Relaxed structures: YRuP

One point defect at a time was put into YRuP: P vacancy (next to 3 Ru and 6 Y); Ru vacancy; H interstitial. The perfect cell has 27 atoms. Its lattice was held, and the atoms relaxed.

A neutral P vacancy (next to 3 Ru and 6 Y) in YRuP (P-62m), 27-atom cell, relaxed in r2SCAN:
{"group": "R3", "cell": {"a": 11.854, "c": 11.301}, "sites": [["P", "3a", 0, 0, 0.4947], ["P", "3a", 0, 0, 0.84], ["P", "9b", 0.0009, 0.3296, 0.5001], ["P", "9b", 0.0077, 0.6714, 0.3326], ["Ru", "9b", 0.0627, 0.5808, 0.8254], ["Ru", "9b", 0.0731, 0.8209, 0.8392], ["Ru", "9b", 0.078, 0.58, 0.1682], ["Y", "9b", 0.1949, 0.0582, 0.6681], ["Y", "9b", 0.1957, 0.0621, 0.3253], ["Y", "9b", 0.1984, 0.468, 0.674]]}

A neutral P vacancy (next to 3 Ru and 6 Y) in YRuP (P-62m), 27-atom cell, relaxed in PBEsol:
{"group": "R3", "cell": {"a": 11.716, "c": 11.23}, "sites": [["P", "3a", 0, 0, 0.495], ["P", "3a", 0, 0, 0.8399], ["P", "9b", 0.0013, 0.3304, 0.5001], ["P", "9b", 0.0071, 0.6706, 0.3329], ["Ru", "9b", 0.0643, 0.58, 0.8268], ["Ru", "9b", 0.0749, 0.8221, 0.8387], ["Ru", "9b", 0.0785, 0.5813, 0.1671], ["Y", "9b", 0.1939, 0.0566, 0.6678], ["Y", "9b", 0.1953, 0.0604, 0.3261], ["Y", "9b", 0.1977, 0.4687, 0.6733]]}

A neutral Ru vacancy in YRuP (P-62m), 27-atom cell, relaxed in r2SCAN:
26
Lattice="-3.422 5.9271 -3.7669 -6.844 0 3.7669 3.422 5.9271 3.7669" pbc="T T T"
Ru -4.26 4.576 -1.869
Ru -1.833 5.977 -1.869
Y -6.19 5.931 -0.013
P -3.397 5.884 0.037
Y -2.041 8.326 -0.013
Y -2.014 3.489 0.059
P -3.562 1.999 1.904
P -6.864 3.934 1.885
P 0.05 4.084 1.904
Ru -4.24 4.521 1.922
Ru -1.795 5.932 1.922
Ru -4.22 7.309 1.861
P -6.868 7.912 1.874
P 0.025 7.912 1.885
P -3.418 9.904 1.874
Y -2 3.464 3.733
Y -6.203 5.951 3.738
Y -2.052 8.348 3.738
Y -5.442 9.425 3.745
P -6.807 11.79 3.719
Y -5.524 2.383 3.819
P -3.397 5.885 3.753
Y 0.698 5.975 3.819
Ru -4.206 4.521 5.594
Ru -1.812 5.903 5.594
Ru -4.214 7.299 5.653

A neutral Ru vacancy in YRuP (P-62m), 27-atom cell, relaxed in PBEsol:
26
Lattice="-3.382 5.8578 -3.7434 -6.764 0 3.7434 3.382 5.8578 3.7434" pbc="T T T"
Ru -4.203 4.503 -1.869
Ru -1.798 5.891 -1.869
P -3.351 5.804 0.038
Y -6.13 5.861 -0.016
Y -2.011 8.24 -0.016
Y -1.979 3.427 0.068
Ru -4.176 7.233 1.845
P -3.531 1.976 1.894
P -6.787 3.896 1.875
P 0.054 4.046 1.894
Ru -4.2 4.46 1.914
Ru -1.762 5.867 1.914
P -6.784 7.819 1.857
P 0.02 7.826 1.875
P -3.379 9.785 1.857
Y -1.969 3.41 3.703
P -3.363 5.824 3.731
Y -6.148 5.887 3.715
Y -2.025 8.268 3.715
Y -5.369 9.3 3.719
P -6.726 11.649 3.699
Y -5.457 2.371 3.797
Y 0.675 5.911 3.797
Ru -4.165 4.461 5.566
Ru -1.781 5.838 5.566
Ru -4.172 7.226 5.621

A neutral H interstitial in YRuP (P-62m), 27-atom cell, relaxed in r2SCAN:
28
Lattice="-3.422 5.9271 -3.7669 -6.844 0 3.7669 3.422 5.9271 3.7669" pbc="T T T"
Ru -4.212 4.522 -1.885
Ru -1.811 5.899 -1.88
Ru -4.219 7.29 -1.88
Y -2.019 3.492 0.013
Y -6.199 5.906 0.013
P -3.407 5.915 -0.003
Y -2.005 8.344 -0.012
P -0.016 11.79 -0.007
P -3.402 1.932 1.891
P -6.859 3.929 1.891
P -0.005 3.932 1.882
Ru -1.805 5.925 1.866
Ru -4.2 7.308 1.866
P -6.826 7.87 1.882
P 0.014 7.896 1.877
P -3.402 9.868 1.877
Ru -4.209 4.526 2.02
Y -5.481 2.324 3.774
Y -2.016 3.505 3.769
H -4.419 4.163 3.767
Y -6.191 5.915 3.769
Y 0.625 5.913 3.755
P -3.302 6.098 3.762
Y -1.951 8.437 3.778
Y -5.425 9.406 3.755
Ru -4.217 4.513 5.533
Ru -1.811 5.904 5.658
Ru -4.215 7.292 5.658

A neutral H interstitial in YRuP (P-62m), 27-atom cell, relaxed in PBEsol:
28
Lattice="-3.382 5.8578 -3.7434 -6.764 0 3.7434 3.382 5.8578 3.7434" pbc="T T T"
Ru -4.168 4.459 -1.875
Ru -1.779 5.83 -1.867
Ru -4.175 7.214 -1.867
Y -1.99 3.439 0.012
Y -6.141 5.836 0.012
P -3.368 5.845 -0.004
Y -1.975 8.258 -0.012
P -0.014 11.654 -0.003
Ru -1.772 5.854 1.85
Ru -4.158 7.232 1.85
P -3.365 1.914 1.881
P -6.774 3.882 1.881
P -0.002 3.887 1.87
P -6.747 7.781 1.87
P 0.013 7.801 1.865
P -3.364 9.751 1.865
Ru -4.166 4.463 1.982
Y -1.988 3.454 3.744
H -4.353 4.14 3.745
Y -6.129 5.845 3.744
Y 0.604 5.844 3.734
P -3.268 6.018 3.737
Y -5.355 9.284 3.734
Y -5.41 2.308 3.751
Y -1.928 8.34 3.753
Ru -4.174 4.45 5.52
Ru -1.78 5.834 5.626
Ru -4.171 7.215 5.626
